Relaxed structures: amorphous SiO2/HfO2 with an oxide layer of 75% Ga and 25% Zr

Each slab has the added oxide between SiO2 below and HfO2 above. Learned potentials melted, quenched and relaxed it. DFT then relaxed only its middle, for up to 12 steps.

A slab (Ga6Hf24O109Si24Zr2), relaxed in r2SCAN:
165
Lattice="10.5 0 0 0 10.5 0 0 0 29" pbc="T T F"
O 4.05 3.231 5.337
O 6.595 4.036 5.41
O 1.349 4.02 5.589
O 7.47 6.649 5.6
O 6.12 1.372 5.747
O 3.249 5.728 5.82
O 5.039 7.69 5.755
Si 5.555 2.891 5.922
O 9.084 4.483 6.008
O 6.96 9.418 5.957
Si 2.902 4.169 6.069
Si 7.578 5.099 6.174
Si 6.583 7.89 6.236
O 8.576 0.774 6.428
Si 0.034 3.964 6.574
Si 3.808 7.034 6.584
Si 7.029 0.372 6.683
O 2.605 8.134 6.694
O 0.534 10.145 6.926
O 0.008 2.388 6.962
Si 9.966 0.881 7.238
O 5.448 2.96 7.528
Si 1.488 8.949 7.579
O 2.979 3.756 7.661
O 6.995 5.216 7.709
O 0.316 5.029 7.765
O 6.71 7.757 7.861
O 4.504 6.445 7.958
O 0.514 7.755 8.135
O 6.599 0.377 8.307
Si 6.077 6.374 8.428
Si 4.164 3.02 8.485
O 2.411 9.719 8.665
O 9.461 0.794 8.768
Si 0.559 6.25 8.776
O 3.743 1.508 8.893
Si 7.877 0.769 9.398
Si 3.399 0.099 9.539
O 1.992 6.054 9.54
O 4.757 9.796 9.812
O 4.574 3.67 9.875
O 6.064 6.348 10.037
O 9.94 6.359 9.951
O 7.942 2.227 10.072
O 7.339 10.271 10.575
O 2.545 0.237 10.966
Si 5.809 9.944 11.05
Si 2.392 6.151 11.134
O 8.032 7.613 11.173
O 7.078 4.213 11.347
Si 9.584 7.258 11.272
Si 6.531 7.15 11.377
O 10.35 8.685 11.405
Si 8.137 3.025 11.479
Zr 5.128 4.221 11.647
O 3.856 5.66 11.563
O 2.428 7.691 11.598
O 9.629 3.665 11.704
O 5.733 8.49 11.743
Ga 1.541 9.217 11.675
O 1.391 5.108 11.899
O 5.208 0.531 12.075
Ga 3.499 0.855 12.557
Si 10.46 4.78 12.57
O 6.26 6.173 12.641
O 9.688 6.238 12.562
O 7.696 2.069 12.704
O 3.584 2.765 12.666
O 2.137 10.179 13.284
O 5.6 3.707 13.86
O 0.126 4.26 14.091
Si 4.214 2.888 14.186
Ga 7.413 2.556 14.408
Hf 6.748 5.8 14.496
O 1.16 8.069 14.495
O 4.17 1.299 14.591
Si 2.039 9.396 14.72
O 7.976 4.291 14.958
O 9.066 1.946 15.083
O 7.903 7.251 15.13
O 3.415 3.757 15.287
O 3.568 9.083 15.261
O 5.219 6.355 15.504
Ga 10.47 7.656 15.808
O 6.375 1.936 15.878
Hf 9.836 3.993 15.872
O 1.323 10.282 15.886
O 9.255 9.151 16.041
O 6.479 9.35 15.973
Ga 3.994 7.477 16.132
Zr 5.14 0.301 16.21
Hf 9.902 0.713 16.284
O 10.406 5.919 16.324
Si 7.761 8.388 16.302
O 0.552 2.39 16.538
Si 3.765 4.514 16.66
O 2.993 5.991 16.696
O 5.203 4.169 17.349
O 1.05 7.972 17.413
O 8.452 1.104 17.631
O 8.317 3.909 17.625
O 3.314 0.718 17.707
O 3.834 8.392 17.732
O 7.792 7.741 17.753
Hf 6.745 2.617 17.918
O 2.831 3.918 17.904
Hf 2.038 9.631 17.941
O 5.817 0.767 18.02
O 0.352 4.265 18.18
Hf 1.255 6.05 18.157
O 0.446 0.394 18.363
Hf 1.331 2.463 18.447
O 10.127 6.414 19.241
Hf 9.167 4.387 19.415
Ga 8.601 7.557 19.436
Hf 4.384 0.837 19.529
Hf 9.15 0.795 19.485
O 5.289 2.704 19.509
Hf 4.158 4.398 19.512
O 5.136 6.075 19.491
Hf 4.386 7.908 19.629
O 7.826 2.44 19.816
O 10.354 2.499 19.761
O 2.517 5.925 19.785
O 2.612 9.412 19.837
O 2.722 2.328 19.934
O 8.41 9.423 19.854
O 5.313 9.561 19.933
O 7.83 5.877 19.965
O 3.764 0.711 21.567
O 9.012 0.712 21.56
O 3.761 4.207 21.568
O 9.01 4.208 21.562
O 3.759 7.705 21.561
O 9.008 7.707 21.556
O 6.478 7.707 21.75
O 1.234 0.71 21.761
O 6.481 0.706 21.758
O 1.231 4.208 21.762
O 6.48 4.205 21.76
O 1.227 7.708 21.75
Hf 7.596 2.457 22.045
Hf 2.344 5.96 22.045
Hf 7.594 5.957 22.039
Hf 2.345 9.457 22.043
Hf 7.594 9.456 22.037
Hf 2.347 2.46 22.052
Hf 10.258 0.707 23.148
Hf 5.008 7.705 23.145
Hf 10.255 7.707 23.142
Hf 5.009 0.704 23.152
Hf 5.008 4.206 23.153
Hf 10.256 4.208 23.151
O 3.71 2.46 23.531
O 8.959 2.46 23.522
O 3.709 5.96 23.523
O 8.957 5.963 23.518
O 3.711 9.456 23.517
O 8.96 9.458 23.513
O 0.901 2.458 23.575
O 6.153 2.454 23.571
O 0.9 5.96 23.569
O 6.152 5.958 23.567
O 0.902 9.454 23.567
O 6.154 9.453 23.567

A slab (Ga6Hf24O109Si24Zr2), relaxed in r2SCAN:
165
Lattice="10.5 0 0 0 10.5 0 0 0 29" pbc="T T F"
O 5.556 5.339 5.371
O 2.915 6.08 5.398
O 3.831 10.454 5.411
O 4.749 7.971 5.492
O 6.627 9.704 5.515
O 1.243 9.675 5.646
O 7.293 3.114 5.924
Si 4.431 6.442 5.877
O 9.223 9.119 5.914
O 1.045 4.351 6.032
O 0.517 7.113 6.03
Si 5.069 9.499 5.951
Si 2.395 0.167 6.209
O 1.891 1.73 6.264
O 9.864 2.401 6.335
Si 1.555 5.878 6.288
Si 6.113 4.17 6.37
Si 0.204 8.68 6.422
Si 7.862 9.688 6.592
Si 0.844 2.901 6.768
O 4.822 3.277 6.842
Si 8.362 2.306 6.901
O 8.015 0.734 7.08
O 4.457 6.346 7.491
O 5.171 9.845 7.55
O 6.718 4.893 7.709
O 2.683 10.059 7.696
O 7.599 8.615 7.807
O 1.917 5.953 7.869
O 0.293 8.938 8.029
Si 4.509 2.993 8.422
O 8.348 3.036 8.372
O 0.941 3.118 8.382
Si 4.021 10.445 8.531
O 3.85 1.557 8.621
Si 3.371 5.82 8.554
Si 7.117 3.914 8.952
O 3.652 4.265 8.971
O 5.862 2.971 9.315
Si 7.748 8.698 9.419
Si 0.024 9.74 9.432
O 0.627 0.755 9.486
O 8.915 9.792 9.67
Si 1.028 2.311 9.813
O 3.354 6.82 9.8
O 8.089 7.21 9.96
O 4.024 9.881 10.03
O 7.743 4.639 10.233
O 6.443 9.127 10.26
O 2.479 2.485 10.511
O 5.688 6.083 10.571
O 0.559 8.909 10.731
Si 7.291 6.074 10.8
O 10.476 2.894 10.966
Si 4.236 6.551 11.128
Si 5.106 9.368 11.127
Ga 3.317 3.583 11.714
O 4.509 8.006 11.835
O 3.459 5.394 11.929
Si 0.16 8.949 12.306
O 5.43 10.456 12.255
O 7.608 6.175 12.36
Si 0.242 3.431 12.472
O 0.207 5.046 12.531
O 4.885 3.046 12.55
O 9.07 8.869 12.655
O 1.819 3.009 12.873
O 0.711 10.32 12.938
O 0.825 7.609 12.999
Ga 1.616 1.223 13.424
Ga 8.236 7.49 13.377
O 9.931 2.693 13.678
Si 0.439 6.192 13.653
Ga 5.019 0.461 13.891
Si 5.303 3.546 14.026
O 3.233 0.783 14.139
O 6.797 4.016 14.446
O 9.476 6.332 14.422
O 4.367 4.77 14.489
O 1.5 5.753 14.777
O 7.115 7.264 14.835
O 4.929 2.172 14.962
O 1.517 1.948 15.233
O 5.624 9.808 15.153
Si 3.211 1.849 15.549
Zr 7.941 5.296 15.45
Hf 10.062 2.152 15.683
Hf 3.11 5.42 15.775
O 9.323 0.436 16.132
Zr 5.993 8.267 16.156
O 8.953 3.754 16.306
O 4.163 7.081 16.285
O 3.243 3.342 16.408
O 3.256 0.746 16.706
O 7.572 6.111 17.265
O 7.389 9.05 17.554
O 0.198 2.318 17.717
O 2.462 5.45 17.81
O 4.994 8.766 18.05
Hf 8.86 10.372 17.99
O 4.985 5.271 18.075
O 9.982 8.542 18.081
O 2.477 8.792 18.139
O 8.14 1.819 18.206
O 5.013 1.851 18.247
O 10.017 5.325 18.192
Ga 9.138 3.54 18.266
Hf 3.914 3.587 18.37
Ga 9.013 6.919 18.415
Hf 3.657 7.113 18.404
Hf 3.784 10.455 18.372
O 7.577 3.856 19.343
Hf 0.934 1.857 19.528
Hf 6.583 1.885 19.524
O 2.288 3.456 19.5
Hf 1.065 5.3 19.497
Hf 6.398 5.428 19.52
Hf 0.974 8.744 19.495
Hf 6.429 8.866 19.549
O 2.29 0.393 19.561
O 7.578 7.128 19.639
O 7.551 10.496 19.709
O 10.253 0.081 19.762
O 2.215 6.985 19.823
O 10.24 3.539 20.024
O 10.277 7.04 20.039
O 5.003 7.097 19.99
O 5.05 10.487 20.023
O 5.138 3.635 20.051
O 0.934 1.824 21.649
O 6.184 1.824 21.647
O 6.186 5.325 21.649
O 6.186 8.822 21.649
O 0.936 5.324 21.651
O 0.939 8.819 21.654
O 3.658 1.832 21.843
O 8.907 1.823 21.841
O 3.656 5.334 21.845
O 8.908 5.327 21.845
O 3.658 8.829 21.844
O 8.91 8.823 21.844
Hf 4.773 0.08 22.13
Hf 10.024 0.074 22.131
Hf 4.773 3.582 22.131
Hf 10.023 3.575 22.131
Hf 4.775 7.081 22.133
Hf 10.027 7.075 22.136
Hf 2.188 1.83 23.233
Hf 7.435 1.823 23.231
Hf 2.187 5.33 23.237
Hf 7.438 5.324 23.234
Hf 2.19 8.828 23.238
Hf 7.439 8.823 23.234
O 0.892 0.08 23.606
O 6.14 0.078 23.605
O 0.891 3.58 23.607
O 6.141 3.578 23.605
O 0.896 7.075 23.612
O 6.146 7.076 23.607
O 3.334 0.081 23.655
O 8.583 0.074 23.656
O 3.334 3.582 23.657
O 8.583 3.572 23.654
O 3.339 7.082 23.664
O 8.588 7.076 23.662

A slab (Ga6Hf24O109Si24Zr2), relaxed in r2SCAN:
165
Lattice="10.5 0 0 0 10.5 0 0 0 29" pbc="T T F"
O 7.792 6.409 5.425
O 9.318 0.576 5.539
O 5.131 6.697 5.533
O 4.4 3.028 5.615
O 6.5 4.325 5.578
O 0.735 9.336 5.563
O 9.634 3.344 5.709
O 1.735 3.892 5.8
O 2.828 7.731 5.822
O 7.236 1.981 5.864
O 10.344 5.91 5.916
Si 6.416 5.857 6
Si 8.843 1.992 6.199
Si 5.953 2.95 6.18
O 9.013 8.357 6.179
Si 0.259 4.372 6.32
Si 9.833 9.723 6.275
Si 9.035 6.769 6.381
Si 2.049 9.017 6.42
Si 3.193 3.701 6.528
O 2.794 10.474 6.528
Si 3.943 6.858 6.636
O 3.531 5.275 7.009
O 6.294 5.914 7.629
O 3.059 2.506 7.651
O 9.304 1.963 7.768
O 5.747 2.725 7.769
Si 2.815 0.906 7.88
O 0.318 4.396 7.947
O 4.352 7.884 7.872
O 1.593 8.544 7.903
O 9.842 10.011 7.875
O 8.743 6.346 7.953
Si 10.226 0.905 8.602
O 1.346 0.961 8.571
Si 7.461 5.685 8.731
O 3.918 0.04 8.766
O 7.516 4.09 9.048
Si 0.019 5.428 9.14
Si 4.272 8.966 9.123
Si 6.372 2.909 9.284
O 1.106 6.55 9.329
Si 1.551 8.138 9.446
O 5.674 9.073 9.822
O 7.146 1.578 9.922
O 7.303 6.59 9.994
O 3.028 8.36 10.035
O 9.73 1.053 10.112
O 5.127 3.356 10.164
O 0.428 8.943 10.25
O 9.816 5.017 10.48
Si 8.271 0.805 10.796
Ga 6.756 8.095 10.833
O 8.295 9.562 10.78
Si 9.758 8.888 11.374
O 9.479 7.346 11.622
Si 9.515 5.755 12.016
Zr 4.419 3.363 12.067
O 8.45 1.181 12.347
O 6.347 7.72 12.473
O 5.699 2.04 12.6
O 8.127 5.32 12.6
O 10.163 9.756 12.639
O 2.709 2.499 12.72
O 5.151 4.951 12.822
O 0.308 5.421 12.932
Si 9.612 0.615 13.385
O 0.324 1.646 13.534
Hf 6.558 6.168 13.624
Si 1.876 1.988 14.015
Si 6.054 1.915 14.172
O 6.194 0.378 14.505
Si 0.453 5.822 14.547
O 7.244 2.915 14.571
O 10.149 7.222 14.698
O 8.989 0.194 14.813
O 2.425 0.623 14.771
O 4.68 2.547 14.94
O 7.188 7.926 14.928
O 1.991 5.951 14.986
O 1.811 3.162 15.123
O 5.048 6.345 15.063
O 7.653 5.599 15.435
Ga 7.208 9.718 15.38
O 10.111 4.779 15.511
Ga 3.511 5.805 15.878
Hf 7.868 3.809 16.224
Hf 8.832 7.165 16.177
Ga 5.706 7.54 16.341
Ga 0.519 3.386 16.398
O 9.333 2.46 16.534
Si 4.66 2.789 16.532
Zr 2.472 0.159 16.703
O 8.568 9.142 16.769
O 5.921 9.331 16.785
Hf 9.616 0.425 16.887
O 6.186 2.666 17.018
O 3.958 4.241 16.968
O 3.942 7.132 17.137
O 0.877 9.544 17.069
O 1.01 1.58 17.176
O 3.798 1.721 17.437
O 7.078 7.138 17.605
O 10.104 6.777 17.674
O 7.82 0.75 17.839
O 0.467 4.041 18.178
O 7.476 4.315 18.203
O 3.587 9.654 18.222
Hf 7.088 9.351 18.545
O 9.982 0.266 18.929
Hf 7.154 2.261 19.004
Hf 3.742 7.635 19.048
Ga 0.892 9.613 19.011
Hf 3.787 4.416 19.114
O 2.46 5.859 19.097
Hf 0.449 2.141 19.202
Hf 0.284 5.848 19.188
Hf 7.322 6.15 19.348
O 5.92 0.444 19.352
Hf 3.995 0.924 19.379
O 5.196 5.752 19.375
O 1.955 0.592 19.453
O 5.21 2.913 19.644
O 8.449 8.26 19.594
O 9.014 2.674 19.708
O 2.27 3.087 19.737
O 1.817 8.222 19.68
O 5.56 8.33 19.655
O 9.056 5.468 19.965
O 0.238 1.736 21.318
O 3.735 1.737 21.318
O 7.236 1.737 21.32
O 0.238 6.987 21.31
O 3.738 6.988 21.31
O 7.239 6.988 21.311
O 0.238 4.263 21.508
O 3.735 4.263 21.505
O 7.237 4.264 21.507
O 0.237 9.514 21.508
O 3.743 9.516 21.507
O 7.241 9.517 21.504
Hf 1.986 3.145 21.8
Hf 5.485 3.148 21.797
Hf 8.986 3.148 21.799
Hf 1.99 8.4 21.79
Hf 5.491 8.4 21.791
Hf 8.988 8.399 21.793
Hf 0.238 0.483 22.901
Hf 3.74 0.483 22.901
Hf 7.24 0.483 22.901
Hf 0.239 5.735 22.895
Hf 3.737 5.736 22.893
Hf 7.238 5.736 22.895
O 1.986 1.776 23.276
O 5.483 1.78 23.274
O 8.99 1.778 23.274
O 1.988 4.586 23.325
O 5.485 4.59 23.319
O 8.987 4.588 23.322
O 1.986 7.028 23.263
O 5.488 7.031 23.265
O 8.991 7.029 23.267
O 1.991 9.834 23.32
O 5.493 9.836 23.323
O 8.986 9.835 23.326

A slab (Ga6Hf24O109Si24Zr2), relaxed in r2SCAN:
165
Lattice="10.5 0 0 0 10.5 0 0 0 29" pbc="T T F"
O 3.676 7.601 5.343
O 3.082 10.198 5.476
O 2.122 2.226 5.639
O 2.661 4.949 5.633
O 5.307 5.463 5.558
O 0.123 4.007 5.835
O 5.762 9.239 5.849
Si 3.829 6.07 5.94
Si 4.127 9.036 6.022
O 0.396 0.261 6.067
O 7.866 4.524 6.092
O 7.292 7.121 6.083
O 8.358 9.813 6.146
Si 1.979 0.696 6.215
O 8.884 2.026 6.192
Si 1.704 3.715 6.196
Si 6.698 5.622 6.439
Si 9.169 3.607 6.517
Si 7.172 8.71 6.516
Si 9.377 0.523 6.645
O 3.804 6.419 7.523
O 4.008 9.13 7.638
O 2.336 0.606 7.81
O 1.901 3.538 7.799
O 6.119 5.39 7.991
O 9.402 3.874 8.102
O 7.287 8.563 8.149
O 9.405 0.626 8.272
O 8.967 6.445 8.386
Si 3.455 10.267 8.634
Si 4.685 5.792 8.714
Si 9.754 5.168 9.007
O 0.86 5.498 9.059
Si 8.414 7.812 9.06
O 4.608 0.813 9.157
Si 2.054 4.356 9.196
O 9.698 8.786 9.277
O 3.648 4.707 9.356
Si 9.773 10.366 9.672
O 4.898 6.927 9.854
O 2.766 9.724 9.962
O 0.677 0.52 10.068
O 9.202 4.752 10.448
O 7.834 7.364 10.475
O 1.728 3.573 10.586
Si 5.043 0.416 10.675
O 5.391 9.341 10.939
O 8.873 10.475 11.049
Si 1.912 0.191 11.077
O 6.186 1.447 11.135
Si 4.945 7.771 11.234
O 3.688 0.803 11.567
Si 8.979 4.427 11.998
O 1.51 9.448 12.041
Si 1.35 3.156 12.107
Si 7.623 7.174 12.061
O 3.541 7.715 12.058
O 1.548 1.524 12.157
O 7.864 3.271 12.217
O 6.021 7.049 12.205
Si 6.851 2.042 12.502
O 10.418 3.823 12.539
O 8.45 5.859 12.617
Si 8.631 10.084 12.637
O 8.05 8.558 12.766
Si 2.519 8.592 12.941
O 7.609 0.765 13.161
O 5.557 2.652 13.349
O 2.484 3.532 13.271
Zr 3.599 1.565 13.506
O 9.877 10.02 13.645
O 3.349 9.809 13.713
O 1.65 7.843 14.058
O 5.762 5.365 14.558
Ga 0.121 8.76 14.689
O 4.899 0.766 14.818
O 2.113 1.585 14.935
Ga 5.691 3.634 15.028
O 5.285 8.502 14.96
Si 4.37 9.768 15.037
Ga 2.197 3.48 15.217
O 10.249 7.034 15.408
O 3.934 3.466 15.902
O 0.927 4.542 15.935
O 3.33 6.402 15.919
Zr 5.296 6.678 15.864
O 7.138 3.411 16.048
Ga 1.528 6.411 15.993
O 0.497 9.686 16.239
O 7.277 7.386 16.346
O 3.37 9.763 16.321
Ga 1.81 0.482 16.412
Ga 8.847 6.551 16.443
O 1.642 2.073 17.503
O 5.493 5.127 17.741
O 9.051 5.125 17.67
O 1.464 7.341 17.663
O 9.073 2.519 17.878
O 5.358 7.733 17.889
O 5.551 2.523 17.989
Hf 7.309 3.582 17.991
O 9.103 7.686 17.97
O 8.909 10.149 18.011
O 5.575 10.199 17.976
Hf 0.26 3.648 18.066
Hf 3.929 3.741 18.082
O 2.085 4.676 18.212
Hf 7.235 8.853 18.17
O 1.984 10.08 18.248
Hf 0.174 8.96 18.292
Hf 3.848 9.074 18.288
Hf 8.985 1.098 19.441
Hf 1.905 6.297 19.444
Hf 5.469 6.31 19.442
Hf 5.561 1.106 19.461
Hf 1.932 1.153 19.53
O 3.626 2.23 19.464
Hf 9.002 6.307 19.523
O 3.569 7.468 19.55
O 7.223 7.487 19.632
O 7.302 2.207 19.652
O 0.295 2.305 19.68
O 0.111 4.926 19.809
O 7.272 4.961 19.79
O 0.252 7.503 19.847
O 3.946 4.921 19.888
O 0.179 10.24 19.937
O 3.85 10.224 19.944
O 7.226 10.175 19.916
O 2 0.838 21.578
O 5.5 0.841 21.572
O 8.991 0.84 21.575
O 2.002 6.089 21.582
O 5.504 6.092 21.584
O 8.993 6.09 21.586
O 2.004 3.561 21.771
O 5.501 3.563 21.776
O 8.999 3.564 21.774
O 2.003 8.81 21.774
O 5.506 8.81 21.777
O 9.002 8.81 21.774
Hf 0.253 4.677 22.063
Hf 3.753 4.677 22.065
Hf 7.25 4.68 22.068
Hf 0.252 9.925 22.059
Hf 3.755 9.924 22.058
Hf 7.252 9.926 22.058
Hf 2.002 2.088 23.161
Hf 5.501 2.086 23.161
Hf 8.998 2.09 23.16
Hf 2.003 7.34 23.166
Hf 5.504 7.339 23.171
Hf 9.002 7.341 23.17
O 0.245 0.793 23.531
O 3.754 0.79 23.531
O 7.247 0.793 23.532
O 0.254 6.043 23.538
O 3.753 6.043 23.54
O 7.25 6.043 23.548
O 0.253 3.233 23.583
O 3.75 3.233 23.59
O 7.25 3.235 23.59
O 0.253 8.486 23.588
O 3.753 8.485 23.588
O 7.255 8.488 23.593

A slab (Ga6Hf24O109Si24Zr2), relaxed in r2SCAN:
165
Lattice="10.5 0 0 0 10.5 0 0 0 29" pbc="T T F"
O 2.317 4.683 5.361
O 10.159 4.002 5.523
O 4.77 3.497 5.554
O 4.715 6.122 5.631
O 7.372 3.883 5.913
Si 3.841 4.795 5.953
O 1.594 2.268 6.135
Si 1.159 3.825 6.149
O 6.919 7.622 6.165
O 6.469 1.469 6.386
Si 6.066 3.047 6.437
O 2.811 0.039 6.507
Si 8.874 3.632 6.475
O 8.157 9.908 6.508
Si 5.41 7.195 6.641
O 4.389 8.449 6.709
O 8.982 2.022 6.768
O 9.612 7.793 6.921
Si 8.081 8.376 7.049
Si 7.846 0.887 7.064
Si 2.26 1.358 7.283
Si 3.17 9.232 7.4
O 3.602 4.779 7.552
O 1.856 8.238 7.567
O 1.033 4.197 7.736
O 8.996 4.578 7.797
O 5.712 3.369 8.009
Si 0.318 7.854 8.042
O 3.384 2.216 8.096
O 5.585 6.609 8.156
O 1.217 0.791 8.386
Si 4.162 3.597 8.495
O 7.768 0.681 8.649
Si 10.361 4.846 8.65
O 7.567 8.204 8.608
O 0.245 6.421 8.816
O 3.718 9.927 8.776
O 10.392 9.069 9.019
Si 6.432 7.306 9.315
Si 0.425 0.025 9.521
O 9.843 1.113 10.017
O 4.021 3.83 10.083
O 7.129 6.104 10.113
O 5.341 8.173 10.127
Si 8.293 0.735 10.16
O 10.278 4.414 10.216
Si 4.531 9.566 10.169
O 5.633 0.201 10.44
O 1.314 10.228 10.788
O 7.46 1.855 11.02
O 8.21 9.891 11.075
O 3.629 9.555 11.513
Si 4.463 3.595 11.635
Si 6.996 5.553 11.615
Si 6.182 1.086 11.673
O 5.846 4.431 11.807
Si 10.05 4.837 11.785
O 4.939 2.048 12.008
O 8.457 5.041 12.069
Si 2.168 9.923 12.078
O 0.393 6.165 12.277
O 6.5 6.848 12.437
O 0.014 3.577 12.689
O 3.274 3.604 12.712
O 1.558 8.624 12.827
O 2.173 0.822 12.97
O 6.625 0.404 13.094
O 9.919 0.573 13.132
Zr 8.514 9.779 13.059
Si 0.492 7.455 13.273
O 9.522 8.109 13.379
Hf 0.575 2.03 13.664
Ga 3.583 2.062 13.835
Si 5.825 6.929 13.903
O 4.608 7.96 13.905
O 5.347 5.505 14.44
O 4.306 0.377 14.626
O 1.032 7.079 14.781
O 7.092 7.441 14.788
O 5.023 2.623 14.855
O 2.101 2.471 15.002
O 7.454 2.868 15.109
Ga 4.144 9.143 15.142
Hf 6.203 0.943 15.222
Ga 6.016 4.082 15.226
O 8.122 10.24 15.166
O 10.082 1.976 15.574
O 9.794 4.943 15.796
Ga 8.917 3.429 16.018
Si 1.282 8.022 16.076
O 0.042 9.102 16.116
O 2.726 8.712 16.188
Hf 7.806 8.399 16.267
O 5.728 9.4 16.265
Zr 9.848 0.343 16.76
Ga 1.868 2.375 16.78
O 6.186 4.579 17.022
O 6.115 1.371 17.174
O 1.337 0.634 17.345
Ga 10.237 5.796 17.3
O 9.037 7.225 17.329
O 1.212 7.028 17.427
O 8.123 10.002 17.644
O 0.888 3.694 17.82
O 6.682 7.483 17.82
O 8.499 3.233 17.882
O 3.214 2.351 18.009
O 3.412 5.528 18.205
Hf 6.497 2.828 18.348
Hf 5.517 9.294 18.338
Hf 5.421 5.853 18.369
O 9.802 1.253 18.792
O 4.343 7.73 18.826
O 4.143 0.017 18.884
O 9.596 5.404 19.083
Hf 2.303 0.424 19.159
Hf 10.079 3.343 19.233
Hf 2.427 7.153 19.187
Hf 2.984 3.85 19.301
O 5 3.909 19.259
Hf 8.332 7.112 19.305
Hf 8.499 10.442 19.586
O 9.435 8.737 19.713
O 1.772 9.036 19.703
O 6.796 5.765 19.826
O 7.075 1.727 19.861
O 1.477 2.22 19.927
O 1.664 5.428 19.939
O 6.809 9.123 19.864
O 2.873 0.233 21.517
O 8.125 0.226 21.524
O 2.871 3.735 21.521
O 8.122 3.732 21.524
O 2.867 7.242 21.519
O 8.119 7.231 21.523
O 0.348 0.234 21.712
O 5.599 0.233 21.717
O 0.346 3.735 21.712
O 5.598 3.733 21.718
O 0.343 7.236 21.712
O 5.594 7.233 21.715
Hf 1.464 1.984 22.002
Hf 6.714 1.982 22.01
Hf 1.46 5.487 22.003
Hf 6.711 5.485 22.009
Hf 1.463 8.985 22.001
Hf 6.712 8.983 22.008
Hf 4.126 0.232 23.102
Hf 9.381 0.23 23.104
Hf 4.127 3.732 23.105
Hf 9.379 3.732 23.105
Hf 4.123 7.235 23.103
Hf 9.376 7.233 23.105
O 0.028 1.982 23.525
O 2.835 1.986 23.474
O 5.275 1.982 23.531
O 8.088 1.985 23.48
O 0.025 5.484 23.528
O 2.831 5.489 23.474
O 5.272 5.484 23.531
O 8.085 5.485 23.479
O 0.027 8.983 23.528
O 2.834 8.989 23.474
O 5.274 8.981 23.53
O 8.085 8.982 23.481
